Relaxed surfaces of CoPt3 (Pm-3m)

Miller indices refer to the conventional cell with roughly a = 3.8 Å. A slab's termination, or an adsorbate's site, needn't be the most stable one. Unless it was free, the lattice is the bulk crystal's, which may come from another functional.

A (111) slab (5 Co and 15 Pt atoms, net moment 15.3 μB), relaxed in r2SCAN:
20
Lattice="5.4741 0 0 2.7371 4.7407 0 0 0 23.1592" pbc="T T F"
Pt 1.386 0.8 7.125
Pt 4.088 0.8 7.125
Pt 2.737 3.14 7.125
Co 5.474 3.16 7.191
Co 2.737 1.58 9.275
Pt 5.474 1.576 9.381
Pt 4.102 3.953 9.381
Pt 6.846 3.953 9.381
Co 0 0 11.58
Pt 2.737 0 11.58
Pt 1.369 2.37 11.58
Pt 4.106 2.37 11.58
Pt 1.365 0.788 13.778
Pt 4.109 0.788 13.778
Pt 2.737 3.164 13.778
Co 5.474 3.16 13.884
Co 2.737 1.58 15.968
Pt 5.474 1.601 16.034
Pt 4.123 3.94 16.034
Pt 6.825 3.94 16.034

A (221) slab (16 Co and 48 Pt atoms, net moment 49.4 μB), relaxed in r2SCAN:
64
Lattice="5.4741 0 0 0 16.4224 0 0 0 24.5421" pbc="T T F"
Pt 1.408 1.217 7.249
Pt 4.066 1.217 7.249
Pt 0 15.419 7.837
Co 0 7.166 7.921
Pt 2.737 7.201 7.885
Co 2.737 15.485 7.904
Pt 1.384 4.996 8.392
Pt 4.09 4.996 8.392
Pt 1.354 13.237 8.452
Pt 4.12 13.237 8.452
Co 2.737 2.714 8.947
Pt 0 2.753 8.996
Pt 2.737 10.978 9.032
Co 0 11.004 9.091
Pt 1.349 8.749 9.548
Pt 4.125 8.749 9.548
Pt 1.36 0.471 9.803
Pt 4.114 0.471 9.803
Co 2.737 6.387 10.283
Co 0 14.582 10.343
Pt 0 6.383 10.359
Pt 2.737 14.599 10.437
Pt 1.364 4.063 10.972
Pt 4.11 4.063 10.972
Pt 1.376 12.325 11.022
Pt 4.098 12.325 11.022
Co 2.737 10.011 11.524
Pt 0 10.033 11.588
Co 0 1.841 11.651
Pt 2.737 1.83 11.697
Pt 1.366 7.762 12.214
Pt 4.109 7.762 12.214
Pt 1.366 15.96 12.328
Pt 4.109 15.96 12.328
Pt 2.737 5.469 12.845
Co 0 5.458 12.891
Pt 0 13.688 12.954
Co 2.737 13.711 13.018
Pt 1.376 11.396 13.52
Pt 4.098 11.396 13.52
Pt 1.364 3.236 13.57
Pt 4.11 3.236 13.57
Pt 2.737 9.122 14.105
Pt 0 0.915 14.183
Co 0 9.139 14.199
Co 2.737 0.912 14.26
Pt 1.36 6.828 14.739
Pt 4.114 6.828 14.739
Pt 1.349 14.972 14.994
Pt 4.125 14.972 14.994
Pt 0 4.545 15.547
Co 0 12.718 15.451
Pt 2.737 12.743 15.51
Co 2.737 4.584 15.595
Pt 1.354 10.484 16.09
Pt 4.12 10.484 16.09
Pt 1.384 2.302 16.15
Pt 4.09 2.302 16.15
Co 0 0.133 16.621
Co 2.737 8.236 16.638
Pt 2.737 0.098 16.657
Pt 0 8.302 16.705
Pt 1.408 6.082 17.293
Pt 4.066 6.082 17.293
